Relaxed structures from a DFT study of Au on Mo's site at the 1/2⟨111⟩ screw dislocation in Mo (Im-3m)

They can include metastable forms and reference structures, such as a clean host or a free molecule. Learned potentials proposed many of the starting structures, and made any amorphous part.

The defect in the dipole's cell (AuMo692), relaxed in PBEsol with the first 510 atoms held:
693
Lattice="26.8772 -24.396 1.3538 26.8772 24.396 -1.3538 0 0 8.1315" pbc="T T T"
Mo 27.551 21.079 -1.038
Mo 14.741 12.197 -0.55
Mo 18.612 9.994 -0.378
Mo 18.611 14.401 -0.379
Mo 18.619 5.584 -0.28
Mo 22.465 7.778 -0.258
Mo 26.304 9.98 -0.275
Mo 22.466 12.197 -0.3
Mo 26.304 14.414 -0.275
Mo 22.464 16.616 -0.258
Mo 30.125 16.645 -0.294
Mo 30.104 3.303 -0.164
Mo 26.291 5.543 -0.197
Mo 26.291 18.851 -0.195
Mo 30.104 21.093 -0.162
Mo 18.591 1.157 -0.052
Mo 9.552 3.385 -0.087
Mo 22.445 3.35 -0.132
Mo 26.25 1.105 -0.048
Mo 26.25 23.29 -0.046
Mo 9.573 7.785 0.066
Mo 33.864 -3.379 0.217
Mo 18.54 -3.298 0.217
Mo 37.721 -1.165 0.218
Mo 14.756 -1.093 0.219
Mo 46.767 -3.369 0.291
Mo 13.46 5.582 0.335
Mo 13.452 9.99 0.295
Mo 42.921 -1.168 0.367
Mo 4.481 -1.073 0.375
Mo 50.574 -1.123 0.409
Mo 46.715 1.072 0.525
Mo 8.275 1.167 0.533
Mo 17.328 7.789 0.514
Mo 17.321 12.197 0.467
Mo 37.745 -9.991 0.606
Mo 37.737 -5.582 0.565
Mo 4.43 3.369 0.609
Mo 21.183 9.991 0.593
Mo 25.027 12.197 0.622
Mo 21.183 14.403 0.593
Mo 28.854 14.42 0.602
Mo 13.476 1.164 0.683
Mo 17.332 3.379 0.684
Mo 28.844 5.531 0.683
Mo 21.181 5.573 0.682
Mo 25.023 7.767 0.661
Mo 25.022 16.627 0.661
Mo 21.18 18.821 0.681
Mo 28.843 18.864 0.685
Mo 41.624 -7.786 0.834
Mo 10.882 -3.336 0.824
Mo 28.804 1.088 0.845
Mo 24.998 3.333 0.777
Mo 8.274 5.585 0.841
Mo 24.997 21.062 0.779
Mo 24.946 -1.106 0.948
Mo 21.143 1.14 0.86
Mo 28.752 -3.35 1.032
Mo 41.644 -3.385 0.987
Mo 32.605 -1.158 0.952
Mo 17.288 -1.068 1.019
Mo 24.905 -18.852 1.096
Mo 45.495 -5.585 1.072
Mo 24.905 -5.544 1.097
Mo 21.092 -3.304 1.065
Mo 12.16 3.405 1.129
Mo 12.16 7.783 1.13
Mo 32.578 -18.811 1.182
Mo 28.732 -16.617 1.158
Mo 24.893 -14.415 1.175
Mo 28.731 -12.198 1.2
Mo 24.893 -9.98 1.175
Mo 21.071 -7.75 1.196
Mo 28.732 -7.779 1.159
Mo 32.578 -5.584 1.18
Mo 49.321 -3.351 1.222
Mo 7.031 -1.067 1.238
Mo 32.585 -14.402 1.279
Mo 32.585 -9.994 1.279
Mo 36.428 -3.385 1.264
Mo 45.468 -1.158 1.301
Mo 16.033 9.992 1.327
Mo 16.033 14.403 1.326
Mo 36.455 -12.198 1.45
Mo 36.449 -7.785 1.418
Mo 13.438 -3.337 1.432
Mo 3.176 1.141 1.397
Mo 49.269 1.088 1.41
Mo 16.046 5.584 1.418
Mo 19.9 7.787 1.502
Mo 23.747 9.985 1.53
Mo 19.897 12.197 1.456
Mo 27.58 12.197 1.513
Mo 23.747 14.409 1.53
Mo 19.899 16.607 1.502
Mo 31.394 18.871 1.538
Mo 40.328 -9.991 1.648
Mo 10.846 1.166 1.581
Mo 6.988 3.379 1.576
Mo 19.891 3.368 1.649
Mo 23.737 5.558 1.61
Mo 27.576 7.757 1.552
Mo 27.576 16.637 1.553
Mo 23.736 18.836 1.611
Mo 40.336 -5.583 1.687
Mo 31.358 1.073 1.729
Mo 16.045 1.166 1.726
Mo 27.551 3.316 1.671
Mo 27.551 21.079 1.672
Mo 27.5 -23.273 1.845
Mo 27.5 -1.123 1.845
Mo 23.697 1.122 1.766
Mo 23.645 -21.079 1.938
Mo 44.204 -7.79 1.866
Mo 23.645 -3.317 1.94
Mo 35.151 -1.167 1.885
Mo 19.838 -1.074 1.882
Mo 10.861 5.582 1.923
Mo 27.46 -18.837 2
Mo 27.46 -5.559 2.001
Mo 31.305 -3.369 1.962
Mo 44.208 -3.379 2.035
Mo 5.78 -3.297 2.04
Mo 40.35 -1.167 2.029
Mo 9.564 -1.092 2.039
Mo 23.621 -16.638 2.058
Mo 31.297 -16.608 2.109
Mo 27.449 -14.409 2.081
Mo 23.616 -12.198 2.098
Mo 27.449 -9.986 2.081
Mo 23.62 -7.758 2.059
Mo 31.297 -7.788 2.109
Mo 19.802 -5.525 2.075
Mo 15.989 -3.308 2.129
Mo 31.3 -12.198 2.155
Mo 35.15 -5.585 2.193
Mo 1.927 -1.089 2.201
Mo 48.02 -1.142 2.214
Mo 14.747 7.785 2.193
Mo 14.741 12.197 2.161
Mo 35.164 -14.403 2.285
Mo 35.163 -9.993 2.284
Mo 51.823 1.105 2.303
Mo 5.729 1.157 2.31
Mo 14.768 3.384 2.347
Mo 18.612 9.994 2.332
Mo 18.611 14.401 2.332
Mo 47.969 3.303 2.419
Mo 18.619 5.584 2.431
Mo 26.304 9.98 2.436
Mo 22.466 12.197 2.411
Mo 26.304 14.414 2.436
Mo 30.125 16.645 2.417
Mo 39.037 -12.198 2.483
Mo 39.036 -7.784 2.481
Mo 39.037 -3.406 2.482
Mo 12.159 -1.109 2.486
Mo 30.104 3.303 2.546
Mo 26.291 5.543 2.514
Mo 22.465 7.778 2.452
Mo 22.464 16.616 2.452
Mo 26.291 18.851 2.515
Mo 30.104 21.093 2.549
Mo 9.552 3.385 2.624
Mo 22.445 3.35 2.579
Mo 26.25 1.105 2.663
Mo 18.591 1.157 2.659
Mo 26.25 23.29 2.665
Mo 26.199 -21.062 2.832
Mo 42.922 -5.586 2.769
Mo 8.331 -3.307 2.838
Mo 26.198 -3.333 2.834
Mo 22.392 -1.089 2.766
Mo 30.053 -1.141 2.751
Mo 9.573 7.785 2.777
Mo 22.353 -18.865 2.926
Mo 30.016 -18.822 2.929
Mo 26.174 -16.628 2.949
Mo 26.174 -7.768 2.95
Mo 30.016 -5.574 2.929
Mo 22.352 -5.531 2.928
Mo 33.864 -3.379 2.928
Mo 18.54 -3.298 2.928
Mo 37.721 -1.165 2.929
Mo 14.756 -1.093 2.93
Mo 30.013 -14.404 3.018
Mo 26.17 -12.198 2.989
Mo 22.342 -9.975 3.01
Mo 30.013 -9.992 3.018
Mo 46.767 -3.369 3.001
Mo 13.46 5.582 3.046
Mo 13.452 9.99 3.005
Mo 33.869 -16.606 3.099
Mo 33.875 -12.198 3.144
Mo 33.869 -7.79 3.097
Mo 42.921 -1.168 3.078
Mo 4.481 -1.073 3.086
Mo 50.574 -1.123 3.12
Mo 46.715 1.072 3.236
Mo 8.275 1.167 3.243
Mo 17.328 7.789 3.224
Mo 17.321 12.197 3.178
Mo 37.745 -14.406 3.317
Mo 37.745 -9.991 3.316
Mo 37.737 -5.582 3.276
Mo 4.43 3.369 3.32
Mo 21.183 9.991 3.303
Mo 25.027 12.197 3.332
Mo 21.183 14.403 3.303
Mo 28.854 14.42 3.313
Mo 13.476 1.164 3.394
Mo 17.332 3.379 3.394
Mo 28.844 5.531 3.393
Mo 21.181 5.573 3.393
Mo 25.023 7.767 3.371
Mo 25.022 16.627 3.372
Mo 21.18 18.821 3.392
Mo 28.844 18.864 3.396
Mo 41.624 -7.786 3.545
Mo 10.882 -3.336 3.535
Mo 24.998 3.333 3.488
Mo 24.997 21.062 3.489
Mo 21.143 1.14 3.571
Mo 28.804 1.088 3.556
Mo 8.274 5.585 3.552
Mo 28.753 -21.045 3.743
Mo 28.752 -3.35 3.743
Mo 41.644 -3.385 3.697
Mo 32.605 -1.158 3.663
Mo 17.288 -1.068 3.73
Mo 24.946 -1.106 3.658
Mo 24.905 -18.852 3.806
Mo 45.495 -5.585 3.782
Mo 24.905 -5.544 3.808
Mo 21.092 -3.304 3.775
Mo 12.16 3.405 3.839
Mo 12.16 7.783 3.84
Mo 32.578 -18.811 3.893
Mo 28.732 -16.617 3.869
Mo 24.893 -14.415 3.885
Mo 28.731 -12.198 3.911
Mo 24.893 -9.98 3.886
Mo 21.071 -7.75 3.906
Mo 28.732 -7.779 3.869
Mo 32.578 -5.584 3.891
Mo 49.321 -3.351 3.932
Mo 7.031 -1.067 3.949
Mo 32.585 -14.402 3.989
Mo 32.585 -9.994 3.989
Mo 36.429 -3.385 3.975
Mo 45.468 -1.158 4.011
Mo 16.033 9.992 4.037
Mo 16.033 14.403 4.036
Mo 36.449 -7.785 4.129
Mo 13.438 -3.337 4.143
Mo 3.176 1.141 4.108
Mo 49.269 1.088 4.12
Mo 16.046 5.584 4.129
Mo 36.455 -12.198 4.161
Mo 19.9 7.787 4.213
Mo 23.747 9.985 4.24
Mo 19.897 12.197 4.166
Mo 27.58 12.197 4.223
Mo 23.747 14.409 4.24
Mo 19.899 16.607 4.212
Mo 31.394 18.871 4.248
Mo 10.846 1.166 4.292
Mo 6.988 3.379 4.286
Mo 23.737 5.558 4.321
Mo 27.576 7.757 4.262
Mo 27.576 16.637 4.264
Mo 23.736 18.836 4.321
Mo 40.328 -9.991 4.359
Mo 40.336 -5.583 4.398
Mo 31.358 1.073 4.439
Mo 16.045 1.166 4.437
Mo 27.551 3.316 4.381
Mo 19.891 3.368 4.359
Mo 27.551 21.079 4.383
Mo 23.697 1.122 4.476
Mo 27.5 -23.273 4.556
Mo 23.645 -21.079 4.649
Mo 44.204 -7.79 4.576
Mo 35.151 -1.167 4.596
Mo 19.838 -1.074 4.593
Mo 27.5 -1.123 4.556
Mo 10.861 5.582 4.634
Mo 27.46 -18.837 4.71
Mo 27.46 -5.559 4.711
Mo 31.305 -3.369 4.673
Mo 44.209 -3.379 4.746
Mo 23.645 -3.317 4.651
Mo 40.351 -1.167 4.739
Mo 9.564 -1.092 4.749
Mo 23.621 -16.638 4.768
Mo 31.297 -16.608 4.82
Mo 27.449 -14.409 4.792
Mo 23.616 -12.198 4.809
Mo 27.449 -9.986 4.792
Mo 23.62 -7.758 4.77
Mo 31.297 -7.788 4.819
Mo 19.802 -5.525 4.785
Mo 5.78 -3.298 4.751
Mo 15.989 -3.308 4.839
Mo 31.3 -12.198 4.865
Mo 35.15 -5.585 4.903
Mo 1.927 -1.089 4.911
Mo 48.02 -1.142 4.924
Mo 14.747 7.785 4.903
Mo 14.741 12.197 4.871
Mo 35.164 -14.403 4.996
Mo 35.163 -9.993 4.995
Mo 51.823 1.105 5.013
Mo 5.729 1.157 5.021
Mo 18.612 9.994 5.043
Mo 18.611 14.401 5.042
Mo 47.969 3.303 5.129
Mo 14.768 3.384 5.058
Mo 18.619 5.584 5.141
Mo 26.304 9.98 5.146
Mo 22.466 12.197 5.121
Mo 26.304 14.414 5.146
Mo 30.125 16.645 5.127
Mo 39.037 -12.198 5.193
Mo 39.036 -7.784 5.192
Mo 39.037 -3.406 5.193
Mo 12.159 -1.109 5.196
Mo 26.291 5.543 5.224
Mo 22.465 7.778 5.163
Mo 22.464 16.616 5.163
Mo 26.291 18.851 5.226
Mo 30.104 3.303 5.257
Mo 9.552 3.385 5.334
Mo 22.445 3.35 5.289
Mo 30.104 21.093 5.259
Mo 26.25 1.105 5.373
Mo 18.591 1.157 5.369
Mo 26.25 23.29 5.375
Mo 26.199 -21.062 5.543
Mo 42.922 -5.586 5.48
Mo 8.331 -3.307 5.549
Mo 26.198 -3.333 5.544
Mo 22.392 -1.089 5.476
Mo 30.053 -1.141 5.462
Mo 9.573 7.785 5.487
Mo 22.353 -18.865 5.636
Mo 30.016 -18.822 5.64
Mo 30.016 -5.574 5.639
Mo 22.352 -5.531 5.639
Mo 33.864 -3.379 5.638
Mo 18.54 -3.298 5.638
Mo 37.721 -1.164 5.639
Mo 14.756 -1.093 5.64
Mo 26.174 -16.628 5.66
Mo 30.013 -14.404 5.729
Mo 26.17 -12.198 5.7
Mo 22.342 -9.975 5.72
Mo 30.013 -9.992 5.729
Mo 26.174 -7.768 5.661
Mo 46.767 -3.369 5.712
Mo 13.452 9.99 5.716
Mo 33.869 -16.606 5.809
Mo 33.869 -7.79 5.808
Mo 42.921 -1.168 5.788
Mo 4.481 -1.073 5.796
Mo 50.574 -1.123 5.83
Mo 13.46 5.582 5.756
Mo 33.875 -12.198 5.854
Mo 46.715 1.072 5.946
Mo 17.328 7.789 5.935
Mo 17.321 12.197 5.888
Mo 37.745 -14.406 6.027
Mo 37.745 -9.991 6.027
Mo 37.737 -5.582 5.986
Mo 8.275 1.167 5.954
Mo 4.43 3.369 6.03
Mo 21.183 9.991 6.014
Mo 25.027 12.197 6.043
Mo 21.183 14.403 6.014
Mo 28.854 14.42 6.024
Mo 13.476 1.164 6.105
Mo 17.332 3.379 6.105
Mo 28.844 5.531 6.104
Mo 21.181 5.573 6.103
Mo 25.023 7.767 6.082
Mo 25.022 16.627 6.083
Mo 21.18 18.821 6.103
Mo 28.844 18.864 6.107
Mo 10.882 -3.336 6.245
Mo 24.998 3.333 6.198
Mo 24.997 21.062 6.2
Mo 41.624 -7.786 6.255
Mo 21.143 1.14 6.281
Mo 28.804 1.088 6.266
Mo 8.274 5.585 6.262
Mo 41.644 -3.385 6.408
Mo 32.605 -1.158 6.374
Mo 17.288 -1.068 6.44
Mo 24.946 -1.106 6.369
Mo 28.753 -21.045 6.454
Mo 24.905 -18.852 6.517
Mo 45.495 -5.585 6.493
Mo 24.905 -5.544 6.518
Mo 28.752 -3.35 6.453
Mo 21.092 -3.304 6.486
Mo 32.578 -18.811 6.603
Mo 28.732 -16.617 6.579
Mo 24.893 -14.415 6.596
Mo 28.731 -12.198 6.621
Mo 24.893 -9.98 6.596
Mo 21.071 -7.75 6.617
Mo 28.732 -7.779 6.58
Mo 32.578 -5.584 6.601
Mo 49.321 -3.351 6.643
Mo 12.16 3.405 6.55
Mo 12.16 7.783 6.551
Mo 32.585 -14.402 6.7
Mo 32.585 -9.994 6.7
Mo 36.428 -3.385 6.685
Mo 45.468 -1.158 6.722
Mo 7.031 -1.067 6.659
Mo 16.033 9.992 6.748
Mo 16.033 14.403 6.747
Mo 36.449 -7.785 6.839
Mo 3.176 1.141 6.819
Mo 49.269 1.088 6.83
Mo 16.046 5.584 6.839
Mo 36.455 -12.198 6.871
Mo 13.438 -3.337 6.854
Mo 19.9 7.787 6.924
Mo 19.897 12.197 6.877
Mo 27.58 12.197 6.934
Mo 19.899 16.607 6.923
Mo 10.846 1.166 7.003
Mo 6.988 3.379 6.997
Mo 23.737 5.558 7.032
Mo 27.576 7.757 6.973
Mo 23.747 9.985 6.951
Mo 23.747 14.409 6.951
Mo 27.576 16.637 6.974
Mo 23.736 18.836 7.032
Mo 31.394 18.871 6.959
Mo 40.328 -9.991 7.069
Mo 40.336 -5.583 7.108
Mo 31.358 1.073 7.149
Mo 16.045 1.166 7.148
Mo 27.551 3.316 7.092
Mo 19.891 3.368 7.07
Mo 23.697 1.122 7.187
Mo 27.5 -23.273 7.266
Mo 44.204 -7.79 7.287
Mo 35.152 -1.167 7.306
Mo 19.838 -1.074 7.304
Mo 27.5 -1.123 7.266
Mo 10.861 5.582 7.345
Mo 23.645 -21.079 7.359
Mo 27.46 -18.837 7.421
Mo 27.46 -5.559 7.421
Mo 31.305 -3.369 7.383
Mo 23.645 -3.317 7.361
Mo 40.351 -1.167 7.449
Mo 23.621 -16.638 7.479
Mo 31.297 -16.608 7.53
Mo 27.449 -14.409 7.502
Mo 23.616 -12.198 7.519
Mo 27.449 -9.986 7.502
Mo 23.62 -7.758 7.48
Mo 31.297 -7.788 7.529
Mo 19.802 -5.525 7.496
Mo 44.209 -3.379 7.457
Mo 5.78 -3.297 7.462
Mo 15.989 -3.308 7.55
Mo 9.564 -1.092 7.46
Mo 31.3 -12.198 7.575
Mo 35.15 -5.585 7.614
Mo 1.927 -1.089 7.622
Mo 48.02 -1.142 7.634
Mo 14.747 7.785 7.614
Mo 35.164 -14.403 7.705
Mo 35.163 -9.993 7.705
Mo 51.823 1.105 7.724
Mo 5.729 1.157 7.732
Mo 47.969 3.303 7.84
Mo 14.768 3.384 7.769
Mo 39.037 -12.198 7.903
Mo 39.036 -7.784 7.902
Mo 39.037 -3.406 7.904
Mo 12.159 -1.109 7.907
Mo 42.922 -5.586 8.191
Mo 22.392 -1.089 8.187
Mo 30.053 -1.141 8.172
Mo 26.199 -21.062 8.253
Mo 22.353 -18.865 8.346
Mo 30.016 -5.574 8.349
Mo 22.352 -5.531 8.349
Mo 8.33 -3.307 8.26
Mo 26.198 -3.333 8.254
Mo 30.016 -18.822 8.35
Mo 26.174 -16.628 8.37
Mo 30.013 -14.404 8.439
Mo 26.17 -12.198 8.41
Mo 22.342 -9.975 8.43
Mo 30.013 -9.992 8.439
Mo 26.174 -7.768 8.371
Mo 33.869 -16.606 8.519
Mo 33.869 -7.79 8.518
Mo 33.875 -12.198 8.564
Mo 37.745 -14.406 8.737
Mo 28.753 -21.045 9.164
Mo 37.712 12.233 -0.581
Mo 33.925 9.976 -0.428
Mo 33.943 14.419 -0.439
Mo 30.123 7.749 -0.292
Mo 30.126 12.198 -0.334
Mo 44.13 5.525 -0.101
Mo 40.314 3.34 0.074
Mo 40.283 7.82 0.111
Mo 40.285 12.148 0.127
Mo 36.479 5.532 0.423
Mo 36.48 9.981 0.366
Mo 36.48 14.426 0.361
Mo 14.706 -5.545 0.49
Mo 32.665 7.749 0.546
Mo 32.666 12.198 0.504
Mo 32.672 16.647 0.541
Mo 28.852 9.975 0.604
Mo 10.888 -7.775 0.75
Mo 36.441 1.09 0.685
Mo 32.657 3.296 0.686
Mo 46.68 5.524 0.716
Mo 42.865 3.307 0.769
Mo 42.858 7.754 0.909
Mo 7.066 -5.527 0.997
Mo 39.035 1.109 1.126
Mo 39.034 5.56 1.128
Mo 21.076 -16.647 1.191
Mo 21.073 -12.197 1.235
Mo 39.006 9.985 1.183
Mo 17.279 -14.42 1.337
Mo 17.252 -9.976 1.34
Mo 17.252 -5.529 1.258
Mo 35.203 12.199 1.321
Mo 35.218 16.638 1.342
Mo 35.203 7.756 1.355
Mo 13.432 -7.775 1.504
Mo 35.209 3.308 1.49
Mo 31.394 5.523 1.54
Mo 31.393 9.973 1.454
Mo 31.4 14.423 1.452
Mo 41.631 1.09 1.567
Mo 45.418 3.296 1.567
Mo 9.613 -5.543 1.764
Mo 41.574 5.561 1.83
Mo 41.592 9.98 1.884
Mo 37.753 7.767 2.126
Mo 37.754 12.2 2.11
Mo 19.804 -14.423 2.158
Mo 19.796 -9.973 2.16
Mo 37.759 3.338 2.181
Mo 15.983 -12.195 2.297
Mo 15.978 -7.76 2.273
Mo 33.948 9.976 2.275
Mo 33.944 14.422 2.272
Mo 44.164 1.067 2.371
Mo 33.943 5.525 2.357
Mo 30.122 7.748 2.417
Mo 30.124 12.2 2.376
Mo 12.159 -9.991 2.483
Mo 12.159 -5.557 2.483
Mo 33.91 1.068 2.593
Mo 44.13 5.525 2.608
Mo 40.316 3.337 2.783
Mo 40.321 7.766 2.84
Mo 22.344 -14.42 3.006
Mo 18.53 -16.648 3.064
Mo 18.53 -12.197 3.108
Mo 18.526 -7.75 3.07
Mo 36.499 5.561 3.136
Mo 36.482 9.981 3.083
Mo 36.498 14.397 3.075
Mo 14.698 -9.999 3.246
Mo 14.705 -5.544 3.2
Mo 32.667 12.198 3.213
Mo 32.666 7.748 3.256
Mo 28.853 9.975 3.315
Mo 32.671 16.647 3.252
Mo 36.443 1.091 3.397
Mo 32.656 3.296 3.397
Mo 46.68 5.523 3.426
Mo 10.886 -7.772 3.461
Mo 42.865 3.308 3.475
Mo 42.87 7.755 3.612
Mo 7.068 -5.529 3.707
Mo 39.039 1.11 3.834
Mo 39.038 5.56 3.838
Mo 39.068 9.985 3.783
Mo 21.075 -16.648 3.902
Mo 21.072 -12.196 3.946
Mo 17.249 -14.42 4.045
Mo 17.252 -5.529 3.969
Mo 35.214 12.201 4.024
Mo 35.218 16.637 4.049
Mo 17.252 -9.975 4.05
Mo 35.216 7.755 4.059
Mo 13.443 -12.196 4.211
Mo 13.433 -7.772 4.215
Mo 35.209 3.308 4.196
Mo 31.394 5.524 4.249
Mo 31.393 9.973 4.162
Mo 31.4 14.422 4.162
Mo 41.634 1.09 4.278
Mo 45.417 3.295 4.278
Mo 9.615 -5.543 4.476
Mo 41.594 5.531 4.543
Mo 41.594 9.981 4.601
Mo 37.788 12.148 4.84
Mo 19.804 -14.423 4.866
Mo 19.796 -9.972 4.87
Mo 37.76 3.341 4.891
Mo 37.791 7.82 4.855
Mo 15.994 -12.197 5.001
Mo 15.979 -7.759 4.98
Mo 33.918 9.976 4.984
Mo 33.945 14.421 4.982
Mo 44.165 1.066 5.081
Mo 33.944 5.525 5.067
Mo 30.121 7.749 5.129
Mo 30.123 12.199 5.087
Mo 12.161 -9.991 5.192
Mo 12.162 -5.557 5.193
Mo 33.909 1.067 5.304
Mo 44.132 5.527 5.319
Mo 40.315 3.34 5.495
Mo 40.366 7.734 5.53
Mo 22.345 -14.42 5.716
Mo 18.532 -16.647 5.774
Mo 18.531 -12.197 5.817
Mo 18.524 -7.749 5.782
Mo 36.489 5.546 5.834
Mo 36.402 9.983 5.784
Mo 36.489 14.411 5.773
Mo 14.707 -5.544 5.912
Mo 32.669 12.198 5.922
Mo 14.717 -9.971 5.96
Mo 32.668 7.749 5.965
Mo 28.85 9.975 6.026
Mo 32.672 16.646 5.962
Mo 36.442 1.091 6.107
Mo 32.656 3.296 6.107
Mo 46.681 5.523 6.137
Mo 10.887 -7.775 6.172
Mo 42.866 3.305 6.189
Mo 42.874 7.753 6.327
Mo 7.067 -5.529 6.418
Mo 39.037 1.111 6.546
Mo 39.036 5.561 6.549
Au 39.037 9.977 6.548
Mo 21.074 -16.647 6.612
Mo 17.272 -14.42 6.748
Mo 21.071 -12.197 6.656
Mo 17.254 -5.527 6.679
Mo 35.199 12.202 6.737
Mo 17.254 -9.977 6.761
Mo 35.199 7.753 6.771
Mo 35.218 16.638 6.76
Mo 13.485 -12.163 6.902
Mo 13.432 -7.776 6.926
Mo 35.207 3.306 6.907
Mo 31.392 9.973 6.874
Mo 31.399 14.423 6.873
Mo 41.632 1.09 6.988
Mo 45.417 3.296 6.989
Mo 31.393 5.523 6.96
Mo 9.614 -5.544 7.186
Mo 41.584 5.546 7.263
Mo 41.672 9.982 7.315
Mo 19.804 -14.423 7.578
Mo 19.798 -9.972 7.581
Mo 37.759 3.341 7.601
Mo 37.708 7.735 7.568
Mo 15.997 -12.195 7.715
Mo 15.979 -7.759 7.694
Mo 44.164 1.067 7.792
Mo 33.942 5.527 7.778
Mo 12.159 -9.993 7.903
Mo 12.16 -5.558 7.904
Mo 33.908 1.066 8.014
Mo 22.346 -14.42 8.426
Mo 18.529 -16.648 8.487
Mo 18.528 -12.197 8.531
Mo 18.525 -7.75 8.492
Mo 14.708 -9.985 8.68
